Relaxed structures from a DFT study of Pd at the coincidence interface of Cu(111) with Ta-terminated WC-type TaN(0001)

They can include metastable forms and reference structures, such as a clean host or a free molecule. Learned potentials proposed many of the starting structures, and made any amorphous part.

A slab (Cu84N27PdTa36), relaxed in r2SCAN with the first 30 atoms held:
148
Lattice="7.5849 4.3791 0 -7.5849 4.3791 0 0 0 36.35" pbc="T T F"
N 2.486 1.462 13.709
N -0.051 2.927 13.709
N 5.006 2.927 13.709
N -2.579 4.377 13.709
N 2.478 4.377 13.709
N 7.534 4.377 13.709
N -0.042 5.842 13.709
N 5.014 5.842 13.709
N 2.478 7.306 13.709
Ta -0.865 1.463 15.178
Ta -3.431 2.9 15.178
Ta 1.625 2.899 15.178
Ta -5.961 4.404 15.178
Ta -0.904 4.404 15.178
Ta 4.153 4.404 15.178
Ta -3.393 5.842 15.178
Ta 1.663 5.842 15.178
Ta -0.903 7.279 15.178
Cu -1.906 1.466 17.493
Cu 0.795 1.462 17.453
Cu -5.442 3.501 17.493
Cu -0.385 3.501 17.493
Cu 4.671 3.501 17.493
Cu -2.908 3.8 17.493
Cu 2.148 3.8 17.493
Cu -4.435 5.845 17.493
Cu -1.733 5.841 17.453
Cu 0.622 5.845 17.493
Cu 3.323 5.841 17.453
Cu -0.38 8.179 17.493
Pd 2.478 7.301 4.52
Ta -0.891 1.463 6.512
Ta -3.388 2.923 6.481
Ta 1.637 2.922 6.512
Ta -5.963 4.408 6.481
Ta -0.89 4.381 6.511
Ta 4.171 4.373 6.495
Ta -3.414 5.85 6.495
Ta 1.622 5.815 6.481
Ta -0.9 7.301 6.495
N 2.48 7.301 7.946
N 2.479 1.468 7.973
N -0.048 2.922 7.976
N 5.009 2.922 7.958
N -2.571 4.384 7.973
N 2.479 4.376 7.973
N 7.532 4.386 7.973
N -0.053 5.838 7.973
N 5.014 5.84 7.973
Ta -0.891 1.462 9.392
Ta -3.42 2.922 9.383
Ta 1.638 2.922 9.392
Ta -5.946 4.38 9.383
Ta -0.891 4.382 9.392
Ta 4.165 4.383 9.385
Ta -3.42 5.84 9.385
Ta 1.638 5.843 9.383
Ta -0.889 7.301 9.385
N 2.481 1.461 10.837
N -0.048 2.922 10.842
N 5.009 2.922 10.836
N -2.578 4.382 10.837
N 2.481 4.383 10.837
N 7.537 4.38 10.837
N -0.047 5.843 10.837
N 5.008 5.841 10.837
N 2.48 7.301 10.833
Ta -0.891 1.462 12.285
Ta -3.419 2.922 12.283
Ta 1.638 2.922 12.285
Ta -5.947 4.381 12.283
Ta -0.89 4.381 12.285
Ta 4.166 4.381 12.284
Ta -3.419 5.841 12.284
Ta 1.638 5.842 12.283
Ta -0.891 7.301 12.284
Cu -0.482 0.771 19.571
Cu -4.22 2.917 19.571
Cu -1.732 2.923 19.564
Cu 0.836 2.917 19.571
Cu 3.325 2.923 19.564
Cu -5.549 5.081 19.572
Cu -3.01 5.15 19.571
Cu -0.492 5.081 19.572
Cu 2.046 5.15 19.571
Cu 4.565 5.081 19.572
Cu -1.692 7.296 19.571
Cu 0.797 7.302 19.564
Cu -2.991 2.186 21.637
Cu -0.464 2.2 21.637
Cu 2.066 2.187 21.637
Cu -6.796 4.381 21.638
Cu -4.26 4.383 21.633
Cu -1.74 4.381 21.638
Cu 0.796 4.383 21.633
Cu 3.317 4.381 21.638
Cu 5.853 4.383 21.633
Cu -2.992 6.579 21.637
Cu -0.463 6.566 21.637
Cu 2.065 6.579 21.637
Cu -1.729 1.463 23.701
Cu 0.797 1.463 23.7
Cu -5.523 3.654 23.703
Cu -2.996 3.652 23.702
Cu -0.467 3.654 23.703
Cu 2.06 3.652 23.702
Cu 4.59 3.654 23.703
Cu -4.258 5.842 23.701
Cu -1.731 5.842 23.7
Cu 0.799 5.842 23.701
Cu 3.326 5.842 23.7
Cu -0.468 8.031 23.702
Cu -0.465 0.734 25.767
Cu -4.258 2.924 25.767
Cu -1.729 2.924 25.767
Cu 0.799 2.924 25.767
Cu 3.327 2.924 25.766
Cu -5.522 5.114 25.767
Cu -2.993 5.114 25.767
Cu -0.465 5.114 25.767
Cu 2.063 5.114 25.767
Cu 4.591 5.114 25.767
Cu -1.729 7.303 25.767
Cu 0.799 7.303 25.767
Cu -2.99 2.196 27.826
Cu -0.461 2.196 27.826
Cu 2.067 2.196 27.826
Cu -6.782 4.385 27.826
Cu -4.254 4.386 27.826
Cu -1.726 4.385 27.826
Cu 0.802 4.386 27.826
Cu 3.331 4.385 27.826
Cu 5.859 4.386 27.826
Cu -2.99 6.575 27.826
Cu -0.462 6.575 27.826
Cu 2.067 6.575 27.826
Cu -1.726 1.466 29.867
Cu 0.802 1.466 29.868
Cu -5.519 3.655 29.867
Cu -2.991 3.655 29.867
Cu -0.462 3.655 29.867
Cu 2.066 3.655 29.867
Cu 4.595 3.655 29.867
Cu -4.255 5.845 29.867
Cu -1.726 5.845 29.868
Cu 0.802 5.845 29.867
Cu 3.33 5.845 29.868
Cu -0.463 8.035 29.867

A slab (Cu83N27PdTa36), relaxed in r2SCAN with the first 30 atoms held:
147
Lattice="7.5849 4.3791 0 -7.5849 4.3791 0 0 0 36.35" pbc="T T F"
N 2.486 1.462 13.709
N -0.051 2.927 13.709
N 5.006 2.927 13.709
N -2.579 4.377 13.709
N 2.478 4.377 13.709
N 7.534 4.377 13.709
N -0.042 5.842 13.709
N 5.014 5.842 13.709
N 2.478 7.306 13.709
Ta -0.865 1.463 15.178
Ta -3.431 2.9 15.178
Ta 1.625 2.899 15.178
Ta -5.961 4.404 15.178
Ta -0.904 4.404 15.178
Ta 4.153 4.404 15.178
Ta -3.393 5.842 15.178
Ta 1.663 5.842 15.178
Ta -0.903 7.279 15.178
Cu -1.906 1.466 17.493
Cu 0.795 1.462 17.453
Cu -5.442 3.501 17.493
Cu -0.385 3.501 17.493
Cu 4.671 3.501 17.493
Cu -2.908 3.8 17.493
Cu 2.148 3.8 17.493
Cu -4.435 5.845 17.493
Cu -1.733 5.841 17.453
Cu 0.622 5.845 17.493
Cu 3.323 5.841 17.453
Cu -0.38 8.179 17.493
Ta -0.891 1.462 6.5
Ta -3.419 2.922 6.5
Ta 1.638 2.922 6.5
Ta -5.947 4.382 6.5
Ta -0.89 4.382 6.5
Ta 4.166 4.382 6.5
Ta -3.419 5.841 6.5
Ta 1.638 5.841 6.5
Ta -0.89 7.301 6.5
N 2.48 1.462 7.971
N -0.048 2.922 7.971
N 5.009 2.922 7.971
N -2.576 4.382 7.971
N 2.48 4.382 7.971
N 7.537 4.382 7.971
N -0.048 5.841 7.971
N 5.009 5.841 7.971
N 2.48 7.301 7.971
Ta -0.891 1.462 9.386
Ta -3.419 2.922 9.386
Ta 1.638 2.922 9.386
Ta -5.947 4.382 9.386
Ta -0.89 4.382 9.386
Ta 4.166 4.382 9.386
Ta -3.419 5.841 9.386
Ta 1.638 5.841 9.386
Ta -0.89 7.301 9.386
N 2.481 1.462 10.837
N -0.048 2.922 10.837
N 5.009 2.922 10.837
N -2.576 4.382 10.837
N 2.48 4.381 10.837
N 7.537 4.381 10.837
N -0.047 5.841 10.837
N 5.009 5.841 10.837
N 2.48 7.301 10.837
Ta -0.891 1.462 12.284
Ta -3.419 2.922 12.284
Ta 1.638 2.922 12.284
Ta -5.947 4.381 12.284
Ta -0.89 4.381 12.284
Ta 4.166 4.381 12.284
Ta -3.419 5.841 12.284
Ta 1.638 5.841 12.284
Ta -0.89 7.301 12.284
Cu -0.482 0.77 19.571
Cu -4.221 2.916 19.571
Cu -1.732 2.923 19.563
Cu 0.835 2.916 19.571
Cu 3.324 2.923 19.564
Cu -5.549 5.081 19.572
Cu -3.011 5.15 19.57
Cu -0.493 5.082 19.572
Cu 2.046 5.15 19.571
Cu 4.564 5.081 19.572
Cu -1.693 7.296 19.571
Cu 0.796 7.302 19.563
Cu -2.992 2.187 21.638
Cu -0.465 2.2 21.638
Cu 2.065 2.187 21.637
Cu -6.798 4.38 21.639
Cu -4.261 4.383 21.634
Cu -1.742 4.381 21.639
Cu 0.795 4.383 21.633
Cu 3.316 4.381 21.637
Cu 5.852 4.383 21.634
Cu -2.993 6.579 21.637
Cu -0.464 6.566 21.638
Cu 2.064 6.58 21.637
Cu -1.732 1.463 23.703
Cu 0.796 1.464 23.699
Cu -5.525 3.656 23.704
Cu -2.998 3.652 23.704
Cu -0.468 3.655 23.701
Cu 2.059 3.652 23.702
Cu 4.588 3.654 23.701
Cu -4.259 5.842 23.7
Cu -1.732 5.842 23.702
Cu 0.798 5.843 23.7
Cu 3.324 5.843 23.699
Cu -0.469 8.032 23.704
Cu -0.464 0.738 25.768
Cu -4.258 2.924 25.768
Cu -1.727 2.925 25.767
Cu 0.799 2.926 25.767
Cu 3.328 2.926 25.766
Cu -5.522 5.12 25.769
Cu -2.993 5.117 25.768
Cu -0.462 5.114 25.769
Cu 2.064 5.115 25.766
Cu 4.589 5.114 25.769
Cu -1.731 7.305 25.768
Cu 0.8 7.304 25.767
Cu -2.991 2.197 27.823
Cu -0.461 2.198 27.831
Cu 2.064 2.192 27.829
Cu -6.784 4.384 27.823
Cu -4.257 4.385 27.822
Cu -1.73 4.388 27.823
Cu 0.795 4.39 27.828
Cu 3.333 4.389 27.828
Cu 5.857 4.388 27.822
Cu -2.996 6.578 27.831
Cu -0.467 6.577 27.823
Cu 2.064 6.572 27.831
Cu 0.779 1.431 29.881
Cu -1.729 1.467 29.868
Cu -5.523 3.653 29.868
Cu -2.995 3.655 29.864
Cu -0.506 3.657 29.88
Cu 4.63 3.657 29.88
Cu -4.24 5.81 29.881
Cu -1.733 5.846 29.869
Cu 0.776 5.879 29.88
Cu 3.348 5.879 29.881
Cu -0.467 8.035 29.864
Pd 2.062 3.656 29.974

A slab (Cu83N27PdTa36), relaxed in r2SCAN with the first 30 atoms held:
147
Lattice="7.5849 4.3791 0 -7.5849 4.3791 0 0 0 36.35" pbc="T T F"
N 2.486 1.462 13.709
N -0.051 2.927 13.709
N 5.006 2.927 13.709
N -2.579 4.377 13.709
N 2.478 4.377 13.709
N 7.534 4.377 13.709
N -0.042 5.842 13.709
N 5.014 5.842 13.709
N 2.478 7.306 13.709
Ta -0.865 1.463 15.178
Ta -3.431 2.9 15.178
Ta 1.625 2.899 15.178
Ta -5.961 4.404 15.178
Ta -0.904 4.404 15.178
Ta 4.153 4.404 15.178
Ta -3.393 5.842 15.178
Ta 1.663 5.842 15.178
Ta -0.903 7.279 15.178
Cu -1.906 1.466 17.493
Cu 0.795 1.462 17.453
Cu -5.442 3.501 17.493
Cu -0.385 3.501 17.493
Cu 4.671 3.501 17.493
Cu -2.908 3.8 17.493
Cu 2.148 3.8 17.493
Cu -4.435 5.845 17.493
Cu -1.733 5.841 17.453
Cu 0.622 5.845 17.493
Cu 3.323 5.841 17.453
Cu -0.38 8.179 17.493
Pd 2.481 4.38 4.52
Ta -0.89 1.461 6.511
Ta -3.414 2.93 6.495
Ta 1.622 2.895 6.481
Ta -5.947 4.382 6.512
Ta -0.9 4.381 6.495
Ta 4.197 4.382 6.481
Ta -3.414 5.833 6.495
Ta 1.623 5.868 6.481
Ta -0.89 7.302 6.512
N 2.481 4.382 7.946
N 2.479 1.456 7.973
N -0.053 2.918 7.973
N 5.015 2.92 7.973
N -2.576 4.382 7.958
N 7.537 4.382 7.976
N -0.052 5.845 7.973
N 5.015 5.844 7.973
N 2.48 7.307 7.973
Ta -0.89 1.462 9.392
Ta -3.419 2.921 9.385
Ta 1.639 2.923 9.383
Ta -5.947 4.382 9.392
Ta -0.889 4.382 9.385
Ta 4.165 4.381 9.383
Ta -3.419 5.842 9.385
Ta 1.639 5.84 9.383
Ta -0.891 7.301 9.392
N 2.482 1.463 10.837
N -0.047 2.923 10.837
N 5.007 2.922 10.837
N -2.576 4.381 10.836
N 2.48 4.381 10.833
N 7.537 4.381 10.842
N -0.047 5.84 10.837
N 5.008 5.841 10.837
N 2.481 7.3 10.837
Ta -0.891 1.462 12.285
Ta -3.418 2.922 12.284
Ta 1.638 2.922 12.283
Ta -5.946 4.381 12.285
Ta -0.89 4.381 12.284
Ta 4.166 4.381 12.283
Ta -3.419 5.841 12.284
Ta 1.638 5.841 12.283
Ta -0.89 7.301 12.285
Cu -0.483 0.77 19.571
Cu -4.221 2.916 19.57
Cu -1.733 2.922 19.563
Cu 0.836 2.916 19.572
Cu 3.324 2.922 19.564
Cu -5.549 5.081 19.572
Cu -3.01 5.149 19.57
Cu -0.492 5.081 19.572
Cu 2.045 5.15 19.572
Cu 4.563 5.081 19.573
Cu -1.693 7.295 19.57
Cu 0.796 7.302 19.563
Cu -2.993 2.186 21.637
Cu -0.466 2.2 21.637
Cu 2.065 2.187 21.64
Cu -6.798 4.381 21.637
Cu -4.261 4.385 21.633
Cu -1.74 4.379 21.637
Cu 0.796 4.383 21.635
Cu 3.315 4.38 21.64
Cu 5.851 4.382 21.632
Cu -2.993 6.579 21.637
Cu -0.462 6.565 21.637
Cu 2.063 6.58 21.637
Cu -1.734 1.461 23.698
Cu 0.795 1.464 23.702
Cu -5.525 3.657 23.699
Cu -2.997 3.651 23.7
Cu -0.467 3.652 23.704
Cu 2.059 3.651 23.71
Cu 4.587 3.653 23.704
Cu -4.258 5.843 23.704
Cu -1.73 5.84 23.696
Cu 0.799 5.842 23.704
Cu 3.322 5.841 23.702
Cu -0.47 8.031 23.7
Cu -0.469 0.736 25.762
Cu -4.261 2.927 25.762
Cu -1.731 2.92 25.762
Cu 0.801 2.926 25.777
Cu 3.325 2.925 25.776
Cu -5.523 5.122 25.766
Cu -2.99 5.115 25.762
Cu -0.459 5.11 25.766
Cu 2.063 5.111 25.777
Cu 4.584 5.11 25.767
Cu -1.729 7.299 25.762
Cu 0.802 7.305 25.762
Cu -2.993 2.192 27.813
Cu -0.455 2.2 27.823
Cu -6.783 4.387 27.812
Cu -4.259 4.387 27.812
Cu -1.725 4.385 27.812
Cu 5.854 4.386 27.812
Cu -3.001 6.579 27.823
Cu -0.464 6.571 27.812
Cu 2.064 6.564 27.823
Cu 2.064 2.219 27.862
Cu 0.821 4.374 27.862
Cu 3.309 4.373 27.861
Cu 0.786 1.444 29.834
Cu -0.49 3.653 29.833
Cu 4.616 3.653 29.833
Cu -4.244 5.824 29.835
Cu 0.788 5.866 29.834
Cu 3.338 5.865 29.834
Cu -1.732 1.463 29.861
Cu -5.521 3.658 29.861
Cu -2.994 3.654 29.867
Cu -1.727 5.842 29.862
Cu -0.465 8.034 29.867

A slab (Cu83N27PdTa36), relaxed in r2SCAN with the first 30 atoms held:
147
Lattice="7.5849 4.3791 0 -7.5849 4.3791 0 0 0 36.35" pbc="T T F"
N 2.486 1.462 13.709
N -0.051 2.927 13.709
N 5.006 2.927 13.709
N -2.579 4.377 13.709
N 2.478 4.377 13.709
N 7.534 4.377 13.709
N -0.042 5.842 13.709
N 5.014 5.842 13.709
N 2.478 7.306 13.709
Ta -0.865 1.463 15.178
Ta -3.431 2.9 15.178
Ta 1.625 2.899 15.178
Ta -5.961 4.404 15.178
Ta -0.904 4.404 15.178
Ta 4.153 4.404 15.178
Ta -3.393 5.842 15.178
Ta 1.663 5.842 15.178
Ta -0.903 7.279 15.178
Cu -1.906 1.466 17.493
Cu 0.795 1.462 17.453
Cu -5.442 3.501 17.493
Cu -0.385 3.501 17.493
Cu 4.671 3.501 17.493
Cu -2.908 3.8 17.493
Cu 2.148 3.8 17.493
Cu -4.435 5.845 17.493
Cu -1.733 5.841 17.453
Cu 0.622 5.845 17.493
Cu 3.323 5.841 17.453
Cu -0.38 8.179 17.493
Ta -0.891 1.462 6.5
Ta -3.419 2.922 6.5
Ta 1.638 2.922 6.5
Ta -5.947 4.382 6.5
Ta -0.89 4.382 6.5
Ta 4.166 4.382 6.5
Ta -3.419 5.841 6.5
Ta 1.638 5.841 6.5
Ta -0.89 7.301 6.5
N 2.481 1.462 7.971
N -0.048 2.922 7.971
N 5.009 2.922 7.971
N -2.576 4.382 7.971
N 2.48 4.382 7.971
N 7.537 4.382 7.971
N -0.048 5.842 7.971
N 5.009 5.842 7.971
N 2.48 7.301 7.971
Ta -0.891 1.462 9.386
Ta -3.419 2.922 9.386
Ta 1.638 2.922 9.386
Ta -5.947 4.382 9.386
Ta -0.89 4.382 9.386
Ta 4.166 4.382 9.386
Ta -3.419 5.841 9.386
Ta 1.638 5.841 9.386
Ta -0.89 7.301 9.386
N 2.481 1.462 10.837
N -0.048 2.922 10.837
N 5.009 2.922 10.837
N -2.576 4.382 10.837
N 2.48 4.381 10.837
N 7.537 4.381 10.837
N -0.047 5.841 10.837
N 5.009 5.841 10.837
N 2.48 7.301 10.837
Ta -0.891 1.462 12.284
Ta -3.419 2.922 12.284
Ta 1.638 2.922 12.284
Ta -5.947 4.381 12.284
Ta -0.89 4.381 12.284
Ta 4.166 4.381 12.284
Ta -3.419 5.841 12.284
Ta 1.638 5.841 12.284
Ta -0.89 7.301 12.284
Cu -0.484 0.771 19.572
Cu -4.221 2.916 19.569
Cu -1.733 2.923 19.563
Cu 0.835 2.918 19.572
Cu 3.324 2.923 19.563
Cu -5.55 5.081 19.57
Cu -0.492 5.082 19.573
Cu 2.045 5.149 19.572
Cu 4.564 5.08 19.572
Cu -3.011 5.15 19.569
Cu -1.692 7.296 19.572
Cu 0.796 7.302 19.563
Cu -2.993 2.185 21.636
Cu -0.468 2.201 21.638
Cu 2.063 2.187 21.636
Cu -6.799 4.381 21.637
Cu -4.262 4.383 21.629
Cu -1.741 4.382 21.637
Cu 0.795 4.383 21.639
Cu 3.315 4.378 21.639
Cu 5.851 4.383 21.639
Cu -2.993 6.58 21.635
Cu -0.461 6.567 21.639
Cu 2.063 6.578 21.636
Cu -1.734 1.465 23.707
Cu 0.79 1.467 23.697
Cu 2.058 3.65 23.708
Cu -5.525 3.655 23.696
Cu -2.997 3.652 23.696
Cu -0.471 3.658 23.708
Cu 4.589 3.651 23.708
Cu -4.259 5.844 23.695
Cu -1.726 5.847 23.696
Cu 0.801 5.844 23.707
Cu 3.325 5.836 23.697
Cu -0.467 8.035 23.707
Cu -4.258 2.905 25.742
Cu -5.54 5.127 25.742
Cu -2.974 5.126 25.742
Cu -0.47 0.74 25.772
Cu -1.733 2.929 25.776
Cu 0.793 2.93 25.772
Cu 3.328 2.921 25.776
Cu -0.459 5.12 25.772
Cu 2.064 5.109 25.772
Cu 4.591 5.109 25.772
Cu -1.723 7.309 25.772
Cu 0.804 7.308 25.777
Cu -2.973 2.165 27.843
Cu -0.464 2.197 27.839
Cu 2.046 2.231 27.843
Cu -6.822 4.386 27.843
Cu -1.69 4.386 27.842
Cu 0.8 4.388 27.84
Cu 3.329 4.386 27.839
Cu 5.857 4.387 27.84
Cu 2.045 6.544 27.843
Cu -2.974 6.61 27.843
Cu -0.464 6.577 27.839
Pd -4.256 4.388 27.853
Cu -1.72 1.463 29.893
Cu 0.801 1.465 29.887
Cu -5.553 3.638 29.936
Cu -2.963 3.638 29.935
Cu -0.458 3.651 29.893
Cu 2.063 3.666 29.893
Cu 4.59 3.666 29.893
Cu -1.732 5.844 29.888
Cu 0.79 5.842 29.894
Cu 3.327 5.848 29.887
Cu -4.258 5.882 29.935
Cu -0.473 8.029 29.894
